Relaxed structures: amorphous Ge20Sb10Te40Se30

A learned potential made each cell by melting and quenching, and DFT then relaxed it at 0 K.

A cell of the glass, with its volume free (20 Ge, 10 Sb, 30 Se and 40 Te atoms), relaxed in r2SCAN+rVV10:
100
Lattice="14.9248 0 0 0 14.9248 0 0 0 14.9248" pbc="T T T"
Se 3.758 12.197 0.303
Te 6.29 2.648 0.392
Se 14.628 11.453 0.442
Te 5.675 14.856 0.491
Sb 14.581 8.835 0.729
Sb 0.896 3.725 0.928
Te 0.668 14.871 1.063
Te 7.514 5.534 1.216
Te 10.287 10.737 1.348
Ge 8.082 14.339 1.317
Te 4.649 6.305 1.419
Te 10.381 4.578 1.468
Ge 10.942 7.118 1.487
Se 2.387 1.708 1.697
Te 8.602 8.239 1.658
Sb 1.776 11.793 2.043
Te 2.783 9.057 2.098
Ge 8.307 12.082 2.486
Se 1.13 5.589 2.698
Te 13.369 2.663 2.819
Se 12.34 13.509 2.771
Se 6.285 10.831 2.872
Ge 14.047 0.168 3.22
Te 8.668 1.098 3.252
Te 13.57 9.468 3.257
Te 12.4 7.019 3.644
Te 5.357 0.969 3.894
Te 6.979 4.181 4.001
Sb 3.125 4.944 4.24
Ge 10.626 14.413 4.191
Se 6.086 7.272 4.716
Ge 6.738 9.588 4.922
Te 9.285 12.301 4.885
Te 3.176 13.77 4.941
Te 9.275 4.963 5.242
Te 13.927 3.778 5.343
Se 14.669 0.035 5.524
Te 1.593 3.086 5.747
Te 2.907 7.385 5.713
Sb 5.766 13.135 5.698
Se 8.939 9.136 5.789
Te 1.794 11.396 5.808
Te 5.609 2.536 6.096
Te 11.46 0.88 6.226
Ge 7.965 6.986 6.232
Te 0.196 7.663 6.177
Te 12.504 11.366 6.424
Ge 14.674 12.743 6.54
Te 5.159 10.532 6.7
Te 8.893 1.139 7.111
Te 11.469 7.434 7.115
Te 12.244 4.676 8.273
Se 6.241 13.642 8.327
Se 8.073 6.423 8.619
Te 2.841 1.017 8.661
Ge 0.319 7.304 8.717
Se 9.241 11.632 8.727
Se 14.619 13.563 8.816
Se 1.773 5.382 9.1
Sb 11.832 11.597 9.216
Te 4.573 4.073 9.324
Se 3.353 11.985 9.447
Sb 8.954 14.165 9.362
Se 11.62 14.237 9.411
Ge 5.203 0.47 9.568
Se 6.589 2.435 9.603
Te 13.941 2.593 9.594
Ge 1.867 13.773 9.74
Ge 13.196 6.572 9.818
Te 11.158 8.162 9.805
Te 4.464 8.1 9.859
Se 1.047 9.186 9.895
Ge 6.145 6.067 9.977
Te 6.352 10.087 10.095
Ge 0.58 4.314 10.905
Se 10.18 2.037 11.008
Ge 2.135 7.825 11.666
Ge 12.469 2.171 11.796
Se 5.472 14.677 11.784
Se 14.109 5.946 11.949
Sb 3.926 12.467 11.947
Ge 10.931 13.955 12.024
Se 1.671 13.796 12.099
Se 1.715 3.05 12.429
Te 7.102 5.478 12.386
Ge 6.97 9.918 12.634
Se 11.747 11.637 12.612
Se 13.054 0.059 12.738
Sb 5.119 3.465 12.797
Se 9.078 8.76 12.785
Se 2.026 9.931 12.947
Se 7.774 12.106 13.287
Sb 9.511 2.626 13.482
Ge 9.782 10.855 13.649
Te 12.016 3.861 13.787
Te 3.162 5.097 14.225
Se 5.62 8.664 14.167
Se 12.157 8.138 14.613
Ge 3.624 9.859 14.703
Te 10.173 0.042 14.769

A cell of the glass, with its volume free (20 Ge, 10 Sb, 30 Se and 40 Te atoms), relaxed in r2SCAN+rVV10:
100
Lattice="14.9844 0 0 0 14.9844 0 0 0 14.9844" pbc="T T T"
Ge 7.186 5.97 0.184
Se 8.677 13.173 0.437
Te 5.09 14.584 0.545
Te 9.692 6.707 0.569
Se 6.906 3.684 0.934
Te 1.589 9.709 0.922
Te 11.998 11.136 0.907
Te 1.483 0.97 1.18
Te 3.727 6.228 1.404
Ge 4.58 3.764 1.452
Te 14.601 5.622 1.674
Se 5.994 7.369 1.709
Sb 13.75 9.355 2.099
Te 12.414 4.098 2.175
Sb 2.733 12.05 2.2
Te 6.239 10.898 2.432
Se 0.443 13.267 2.434
Sb 7.005 13.636 2.426
Te 12.152 13.254 2.742
Ge 2.211 1.901 3.488
Se 4.505 2.562 3.514
Se 9.068 4.967 3.725
Te 11.469 8.063 4.06
Se 0.788 3.657 4.178
Ge 11.385 5.409 4.163
Ge 14.943 11.563 4.199
Te 10.068 12.113 4.24
Se 2.372 10.841 4.417
Sb 8.612 7.865 4.559
Te 13.132 1.023 4.731
Sb 2.61 5.379 4.923
Ge 6.223 10.64 5.028
Se 2.368 0.188 5.124
Te 8.367 1.441 5.262
Se 0.719 7.181 5.322
Te 4.975 8.398 5.45
Se 6.063 4.885 5.924
Se 8.384 10.221 5.89
Te 5.678 13.007 5.987
Ge 0.167 14.944 5.998
Sb 8.858 4.142 6.283
Te 11.866 4.668 6.53
Se 14.799 12.679 6.452
Te 11.403 11.909 6.66
Te 11.359 0.331 6.805
Te 12.842 9.506 6.873
Ge 6.424 6.892 7.084
Se 8.838 7.066 7.098
Te 5.086 1.101 7.314
Se 2.487 4.86 7.529
Ge 1.214 6.895 7.628
Ge 7.658 1.034 7.745
Se 0.32 1.163 8.079
Te 2.492 8.989 8.376
Te 4.954 12.098 8.492
Sb 5.335 3.639 8.725
Ge 13.032 0.945 8.757
Te 8.779 13.914 8.761
Te 3.057 14.084 8.916
Se 5.395 6.628 9.228
Se 14.405 6.574 9.153
Te 8.105 3.087 9.348
Te 13.237 10.651 9.346
Se 12.307 3.116 9.491
Te 8.656 10.326 9.562
Te 1.055 12.187 9.66
Sb 10.964 8.634 10.082
Sb 0.579 4.468 10.17
Se 12.628 14.296 10.462
Ge 2.543 8.309 10.902
Ge 9.628 0.016 11.223
Te 5.118 0.175 11.232
Te 4.091 2.724 11.199
Te 9.452 6.317 11.192
Sb 6.567 7.992 11.243
Te 2.726 5.785 11.553
Ge 12.48 2.967 11.869
Se 4.369 9.402 11.905
Se 0.527 9.062 11.959
Ge 8.399 11.28 11.957
Ge 0.83 13.298 12.02
Se 0.742 0.7 12.219
Ge 13.328 0.707 12.301
Se 6.235 12.211 12.333
Se 7.424 0.805 12.547
Se 11.598 9.213 12.546
Se 10.089 12.816 12.46
Te 14.265 4.655 12.642
Te 6.157 5.608 12.837
Se 2.756 12.391 13.144
Ge 9.74 7.897 13.236
Te 10.434 3.598 13.308
Se 14.157 12.178 13.353
Se 7.996 9.514 13.578
Ge 1.083 10.726 13.551
Ge 6.959 13.873 13.915
Te 10.076 1.116 14.509
Te 12.626 0.065 14.709
Te 2.559 3.206 14.899
Te 13.453 7.495 14.955

A cell of the glass, with its volume free (20 Ge, 10 Sb, 30 Se and 40 Te atoms), relaxed in r2SCAN+rVV10:
100
Lattice="15.0348 0 0 0 15.0348 0 0 0 15.0348" pbc="T T T"
Te 14.386 2.469 0.034
Sb 12.085 0.688 0.061
Te 8.022 2.851 0.226
Se 13.248 13.38 0.217
Te 10.673 3.76 0.343
Te 8.291 0.302 1.172
Te 8.754 11.397 1.212
Te 8.391 8.758 1.836
Te 4.908 5.548 1.874
Sb 4.35 0.107 2.081
Te 2.014 8.564 2.401
Te 4.324 10.098 2.389
Te 14.577 2.893 2.921
Te 0.771 5.354 2.913
Te 12.591 10.309 3.031
Te 2.131 13.651 2.987
Se 5.959 13.48 3.37
Se 11.226 1.912 3.465
Ge 8.975 1.111 3.58
Ge 6.505 9.018 3.611
Ge 3.227 4.86 3.793
Te 9.787 6.062 3.787
Te 12.535 6.125 3.894
Te 10.692 12.099 3.928
Te 7.33 2.974 4.366
Te 13.921 14.22 4.39
Te 3.508 2.404 4.481
Te 6.464 6.64 4.622
Sb 3.661 11.977 4.637
Sb 12.948 8.593 5.296
Se 8.856 14.602 5.377
Se 6.76 10.33 5.535
Sb 6.267 14.985 5.648
Sb 12.069 0.841 5.731
Sb 9.634 4.017 5.688
Te 1.229 10.789 5.777
Ge 3.186 6.118 5.974
Sb 1.203 1.095 6.082
Te 13.987 2.908 6.124
Se 3.498 8.434 6.179
Te 10.343 8.707 6.325
Ge 14.567 12.632 6.346
Se 0.916 5.618 6.517
Sb 10.468 11.483 6.66
Ge 5.927 8.264 6.795
Se 6.455 12.913 7.317
Se 12.974 11.206 7.383
Se 4.728 5.003 7.455
Se 8.151 5.255 7.458
Se 3.161 13.942 7.601
Se 2.153 2.569 8.099
Te 0.384 14.28 8.309
Te 6.103 1.705 8.501
Se 11.671 3.882 8.799
Se 13.874 7.305 8.787
Ge 3.644 0.866 8.881
Ge 0.746 5.855 8.878
Se 12.918 0.042 8.994
Ge 7.006 14.367 9.079
Te 9.605 14.745 9.223
Ge 9.59 4.922 9.272
Ge 4.45 5.942 9.617
Te 4.335 10.064 9.555
Te 8.519 10.683 9.893
Ge 12.458 5.838 9.966
Se 2.432 7.155 9.977
Se 10.389 7.019 10.113
Te 0.059 3.667 10.21
Se 6.458 7.163 10.207
Te 2.281 11.589 10.563
Ge 6.167 11.287 10.913
Ge 9.746 12.784 10.903
Se 8.532 3.68 11.021
Se 5.859 13.635 11.015
Ge 12.892 14.189 11.19
Se 4.715 4.276 11.344
Se 11.946 12.017 11.291
Te 2.905 1.032 11.4
Ge 6.84 5.28 11.632
Se 0.146 13.737 11.767
Se 13.653 5.105 11.86
Te 11.809 1.202 12.355
Te 14.384 9.083 12.48
Te 9.779 9.309 12.527
Ge 1.593 10.346 12.796
Se 8.923 13.386 13.049
Te 5.093 1.358 13.051
Se 6.077 10.612 13.186
Sb 10.07 5.657 13.306
Se 3.242 8.739 13.393
Ge 8.339 11.166 13.713
Se 7.488 5.941 13.83
Ge 0.263 13.618 14.15
Te 4.289 14.037 14.359
Te 1.673 0.725 14.814
Te 3.184 5.14 14.826
Te 14.428 7.665 14.839
Te 10.932 7.966 14.758
Se 1.593 11.739 14.765
Ge 2.03 7.494 15.009

A cell of the glass, with its volume free (20 Ge, 10 Sb, 30 Se and 40 Te atoms), relaxed in r2SCAN+rVV10:
100
Lattice="14.7917 0 0 0 14.7917 0 0 0 14.7917" pbc="T T T"
Se 2.278 3.606 0.089
Se 13.864 0.482 0.283
Sb 11.732 3.535 0.376
Se 12.332 11.712 0.491
Se 12.663 8.396 0.558
Te 9.23 9.04 0.594
Te 9.524 14.33 0.666
Te 6.395 2.831 0.808
Se 10.168 5.575 0.805
Ge 14.561 7.003 0.832
Se 5.262 13.722 0.978
Sb 6.604 11.502 1.509
Ge 4.023 3.628 1.688
Se 1.484 8.278 1.773
Se 13.783 5.218 2.152
Te 4.488 9.829 2.296
Se 4.268 5.873 2.461
Ge 14.127 0.082 2.627
Ge 11.78 6.804 2.564
Te 10.646 2.198 2.904
Te 1.599 13.225 2.949
Se 6.897 1.282 3.182
Se 3.042 2.174 3.276
Te 14.622 11.16 3.527
Se 14.521 2.172 3.56
Se 12.309 13.842 3.62
Te 7.611 7.656 3.72
Se 10.683 10.212 3.901
Te 8.622 3.654 4.097
Ge 1.228 8.931 4.252
Te 7.054 12.056 4.282
Ge 5.009 1.813 4.48
Se 13.739 7.917 4.706
Ge 4.322 5.567 4.786
Ge 8.463 9.914 4.762
Sb 12.464 1.414 5.138
Te 10.309 5.746 5.116
Ge 2.227 13.854 5.532
Se 2.08 5.397 5.57
Se 5.637 3.796 5.709
Te 5.549 7.704 5.728
Se 4.516 14.625 5.73
Sb 11.932 9.3 5.983
Se 9.74 0.983 6.243
Se 2.869 11.65 6.299
Te 12.179 4.199 6.491
Te 13.462 11.698 6.47
Se 0.367 14.616 6.697
Te 9.674 13.316 7.066
Te 8.217 9.864 7.359
Ge 0.654 9.74 7.519
Ge 2.61 5.862 7.846
Sb 8.346 6.782 7.8
Te 0.777 2.435 7.892
Se 8.398 3.911 7.887
Te 3.327 8.337 8.073
Ge 10.425 2.493 8.202
Te 6.625 0.601 8.395
Ge 2.967 12.206 8.64
Te 11.854 12.783 8.605
Se 4.254 4.409 8.78
Te 0.593 5.017 9.308
Te 14.015 8.168 9.303
Se 2.896 14.47 9.297
Te 13.308 1.894 9.355
Te 10.645 6.817 9.412
Sb 10.7 9.728 9.485
Se 0.986 11.219 9.523
Se 5.078 11.583 9.509
Ge 5.137 13.944 9.939
Te 8.685 0.81 10.221
Te 6.701 6.732 10.174
Sb 7.447 3.494 10.322
Sb 2.97 4.681 11.082
Te 3.498 8.114 11.104
Te 8.379 10.197 11.051
Se 2.415 2.139 11.321
Sb 0.791 9.069 11.499
Te 14.273 0.523 11.621
Te 9.62 4.45 11.901
Ge 8.676 7.494 11.857
Te 11.822 13.968 11.9
Te 12.188 9.639 11.987
Se 5.87 14.453 12.167
Te 12.703 5.306 12.501
Te 2.132 13.097 12.857
Te 5.633 4.065 13.034
Te 0.45 6.371 13.135
Te 8.901 12.659 13.179
Se 5.415 10.776 13.318
Sb 3.803 1.943 13.509
Ge 4.611 12.995 13.599
Te 9.514 2.229 13.719
Ge 11.043 7.21 13.765
Se 3.534 7.532 13.774
Ge 10.629 10.801 13.814
Te 7.143 7.759 14.114
Ge 11.958 13.929 14.531
Ge 3.695 9.73 14.631
Te 1.385 11.008 14.557

A cell of the glass, with its volume free (20 Ge, 10 Sb, 30 Se and 40 Te atoms), relaxed in r2SCAN+rVV10:
100
Lattice="14.9008 0 0 0 14.9008 0 0 0 14.9008" pbc="T T T"
Se 6.173 10.976 0.073
Sb 1.296 3.721 0.293
Sb 6 0.053 0.374
Te 4.829 2.603 0.629
Se 11.498 3.104 0.72
Se 14.049 11.577 0.764
Ge 13.803 9.212 0.949
Se 2.919 10.81 1.019
Te 11.462 8.099 1.121
Te 8.611 0.928 1.223
Se 14.242 5.236 1.221
Te 2.046 14.17 1.335
Se 8.801 6.103 1.435
Te 5.577 6.563 1.508
Te 2.791 6.868 1.669
Te 0.26 1.418 1.756
Sb 12.03 14.128 2.113
Sb 0.864 11.308 2.717
Sb 9.126 3.675 2.909
Se 0.044 8.804 2.985
Te 10.076 12.38 3.028
Te 6.029 14.025 3.06
Sb 4.874 8.653 3.389
Te 3.359 14.261 3.842
Te 6.453 3.873 3.866
Te 11.538 8.598 3.886
Se 13.778 13.327 3.915
Te 11.797 1.361 4.01
Te 2.319 3.812 4.115
Se 7.38 9.811 4.068
Sb 9.016 7.423 4.609
Te 14.68 4.672 4.753
Te 7.983 1.82 5.066
Te 10.755 5.007 5.114
Se 4.54 6.86 5.244
Sb 11.877 12.18 5.28
Se 3.318 10.319 5.818
Te 11.01 14.795 6.225
Te 0.256 1.129 6.336
Ge 7.235 10.635 6.315
Te 4.649 1.372 6.393
Se 0.564 7.903 6.388
Ge 2.387 2.66 6.505
Te 6.346 13.015 6.481
Ge 9.075 3.669 6.644
Te 0.347 12.186 6.789
Ge 4.312 8.498 6.935
Se 12.205 8.19 7.028
Ge 9.828 8.319 7.026
Te 7.259 5.5 7.134
Ge 0.409 5.652 7.124
Ge 3.674 12.503 7.134
Se 9.451 10.692 7.183
Te 12.51 2.624 7.814
Se 6.41 9.055 7.863
Te 2.718 4.74 8.031
Ge 0.47 14.297 8.27
Sb 1.247 9.354 8.463
Se 10.061 2.856 8.642
Te 5.941 2.228 8.692
Te 9.048 6.647 8.904
Se 3.274 7.672 8.922
Te 13.516 5.008 8.955
Se 12.834 11.51 8.957
Ge 12.576 9.139 9.198
Se 4.153 11.286 9.328
Se 2.471 14.776 9.524
Te 9.462 13.26 9.788
Te 6.213 14.569 9.84
Te 13.452 14.872 9.986
Se 14.481 8.076 10.128
Ge 2.833 12.705 10.648
Ge 11.332 11.706 10.786
Te 10.575 9.165 10.889
Te 6.196 5.843 11.038
Se 0.898 11.431 11.129
Te 6.912 11.095 11.173
Ge 14.381 13.206 11.784
Se 7.076 0.762 11.979
Ge 9.129 14.42 12.056
Se 10.91 1.09 12.389
Te 3.852 5.218 12.418
Te 3.587 8.84 12.531
Se 12.477 12.237 12.83
Se 3.865 13.135 12.768
Te 3.814 2.51 12.908
Te 14.554 3.158 12.865
Te 7.44 7.437 12.862
Ge 4.999 11.025 12.91
Te 11.497 6.31 12.98
Se 8.321 3.723 13.107
Se 0.725 14.465 13.392
Sb 8.383 10.726 13.581
Ge 9.088 5.768 14.002
Se 0.113 8.4 13.966
Se 9.327 13.098 14.03
Ge 9.806 2.216 14.175
Ge 13.664 0.792 14.283
Ge 12.862 4.564 14.305
Ge 2.313 8.817 14.794

A cell of the glass, with its volume free (20 Ge, 10 Sb, 30 Se and 40 Te atoms), relaxed in r2SCAN+rVV10:
100
Lattice="14.7763 0 0 0 14.7763 0 0 0 14.7763" pbc="T T T"
Se 9.874 2.75 0.146
Te 12.357 11.096 0.489
Te 8.643 8.989 0.642
Se 6.297 1.583 0.683
Te 3.499 3.881 0.758
Se 1.424 10.218 1.202
Se 4.656 11.77 1.505
Ge 1.411 2.385 1.674
Se 10.617 6.085 1.78
Ge 12.73 4.956 1.884
Se 4.128 7.987 2.311
Se 2.731 0.368 2.432
Ge 10.403 2.213 2.356
Te 14.045 13.956 2.38
Ge 5.062 0.725 2.551
Se 10.002 14.653 2.616
Se 7.002 5.8 2.704
Ge 3.287 10.195 2.728
Sb 14.159 11.068 2.702
Se 12.706 2.71 2.816
Te 14.648 6.44 2.896
Se 7.766 9.663 2.938
Te 6.067 13.122 3.132
Ge 6.235 7.913 3.522
Ge 9.232 5.448 3.577
Ge 11.867 13.797 3.81
Sb 4.21 4.362 3.883
Se 9.097 3.153 4.099
Te 13.167 8.264 4.292
Te 11.022 11.386 4.305
Se 5.461 2.131 4.404
Se 1.757 3.698 4.627
Se 2.968 10.415 5.014
Se 9.659 6.885 5.401
Sb 2.184 13.024 5.364
Te 13.257 4.601 5.73
Se 11.972 0.214 5.858
Se 14.627 11.944 5.924
Te 8.277 14.713 6.017
Te 5.756 7.999 6.066
Sb 6.459 10.75 6.089
Se 1.586 7.292 6.439
Te 1.022 0.89 6.607
Se 4.573 4.865 6.561
Ge 2.223 5.02 6.552
Te 5.514 14.079 6.749
Sb 13.789 7.15 6.888
Sb 10.179 12.29 6.933
Ge 13.907 14.001 6.939
Ge 9.755 5.467 7.285
Se 8.689 10.2 7.303
Te 11.47 3.493 7.476
Te 7.539 4.35 8.071
Te 3.034 12.715 8.083
Te 12.407 10.7 8.282
Ge 5.023 10.952 8.398
Ge 3.234 2.358 8.484
Se 1.345 4.069 8.565
Se 10.391 7.263 8.742
Te 8.82 0.156 8.752
Te 1.147 9.848 9.427
Te 13.154 13.454 9.375
Te 4.343 8.628 9.518
Sb 6.125 14.549 9.494
Te 7.05 7.868 9.771
Te 13.981 1.458 10.011
Te 2.029 0.66 10.315
Te 9.012 3.711 10.283
Se 6.076 12.036 10.28
Te 4.786 3.656 10.418
Sb 2.729 5.658 10.631
Te 14.453 7.494 10.585
Ge 10.46 5.883 10.687
Te 11.634 10.068 10.9
Te 12.794 4.9 10.959
Te 9.13 11.149 11.015
Te 2.488 10.771 11.6
Te 11.652 1.741 11.77
Te 7.995 0.576 12.08
Se 1.219 4.1 12.187
Ge 7.417 7.09 12.228
Te 0.419 12.41 12.474
Sb 3.051 2.125 12.589
Se 9.781 7.154 12.587
Ge 9.344 13.146 12.737
Te 4.248 13.693 12.948
Se 3.386 6.967 13.033
Se 6.719 5.03 13.095
Te 11.809 13.941 13.121
Te 0.147 8.276 13.247
Te 6.36 8.949 13.835
Te 0.666 1.129 14.035
Ge 6.526 14.433 14.089
Ge 1.598 5.639 14.314
Se 13.182 4.718 14.376
Ge 12.319 2.307 14.481
Ge 5.26 6.324 14.639
Te 12.507 8.445 14.553
Se 8.019 12.675 14.726
Sb 1.941 13.415 14.687
